Relaxed point defects in InNaS2 (R-3m)

Each is one defect in a periodic cell, named by the atoms that it adds and removes. Nearby atoms may have rearranged, and its site needn't be the most stable one. Unless it was free, the lattice is the bulk crystal's, which may come from another functional.

Na in place of one In atom (In22Na24S46, charge -2), relaxed in r2SCAN:
92
Lattice="-11.4652 2.2065 -6.6346 0 -2.2065 -13.2692 -9.5543 -9.9291 0" pbc="T T T"
S -18.987 -8.756 -18.373
S -11.465 -2.353 -18.371
Na -9.588 -1.078 -16.652
Na -17.17 -7.704 -16.599
Na -13.371 -7.725 -16.591
Na -15.277 -4.413 -16.61
Na -11.466 -4.448 -16.59
S -13.396 -9.915 -14.759
S -17.209 -9.92 -14.738
S -15.297 -6.611 -14.742
S -11.488 -6.596 -14.718
S -7.627 -6.593 -14.713
S -13.387 -3.305 -14.731
S -9.564 -3.302 -14.727
S -5.758 -3.296 -14.718
S -11.467 0.006 -14.732
In -11.435 -8.882 -13.27
In -7.678 -8.883 -13.267
In -19.107 -8.825 -13.271
In -15.279 -8.833 -13.27
In -17.203 -5.523 -13.271
In -13.377 -5.515 -13.266
In -9.554 -5.526 -13.267
In -5.719 -5.507 -13.268
In -11.471 -2.205 -13.271
In -7.646 -2.205 -13.267
In -3.759 -2.207 -13.272
S -17.2 -7.719 -11.809
S -13.394 -7.692 -11.815
S -9.563 -7.701 -11.782
S -5.741 -7.695 -11.815
S -15.296 -4.404 -11.805
S -11.469 -4.4 -11.798
S -7.661 -4.407 -11.789
S -3.834 -4.413 -11.781
S -13.369 -1.101 -11.8
S -9.573 -1.097 -11.807
S -5.763 -1.102 -11.813
S -11.596 -10.959 -11.74
Na -9.557 -9.972 -10.023
Na -13.401 -9.913 -9.952
Na -11.468 -6.627 -9.96
Na -7.643 -6.624 -9.958
Na -5.729 -3.305 -9.957
Na -1.868 -3.29 -10.014
Na -7.62 -0.017 -9.952
Na -19.154 -6.642 -9.89
Na -15.294 -6.625 -9.946
Na -13.377 -3.306 -9.946
Na -9.554 -3.303 -9.944
Na -11.463 0.042 -9.881
S -9.425 1.028 -8.164
S -15.258 -8.828 -8.091
S -11.448 -8.833 -8.097
S -7.652 -8.829 -8.103
S -17.188 -5.517 -8.122
S -13.361 -5.523 -8.115
S -9.553 -5.53 -8.106
S -5.725 -5.526 -8.099
S -15.28 -2.235 -8.088
S -11.458 -2.23 -8.122
S -7.628 -2.238 -8.088
S -3.822 -2.211 -8.095
In -17.263 -7.723 -6.631
In -13.376 -7.725 -6.637
In -9.551 -7.725 -6.633
In -15.302 -4.423 -6.636
In -11.467 -4.405 -6.637
In -7.644 -4.416 -6.637
In -3.819 -4.407 -6.632
In -5.743 -1.097 -6.633
In -1.916 -1.105 -6.633
In -13.344 -1.048 -6.636
In -9.587 -1.048 -6.634
S -9.555 -9.936 -5.172
S -15.263 -6.634 -5.186
S -11.457 -6.629 -5.176
S -7.634 -6.625 -5.172
S -13.394 -3.337 -5.19
S -9.533 -3.334 -5.185
S -5.725 -3.319 -5.161
S -3.813 -0.01 -5.166
S -7.627 -0.015 -5.145
Na -11.435 -8.855 -3.251
Na -9.556 -5.483 -3.313
Na -5.745 -5.518 -3.293
Na -7.65 -2.205 -3.313
Na -3.851 -2.226 -3.305
Na -5.735 1.103 -3.317
S -9.557 -7.577 -1.533
S -2.034 -1.175 -1.531
Na -0.001 0 -0.002
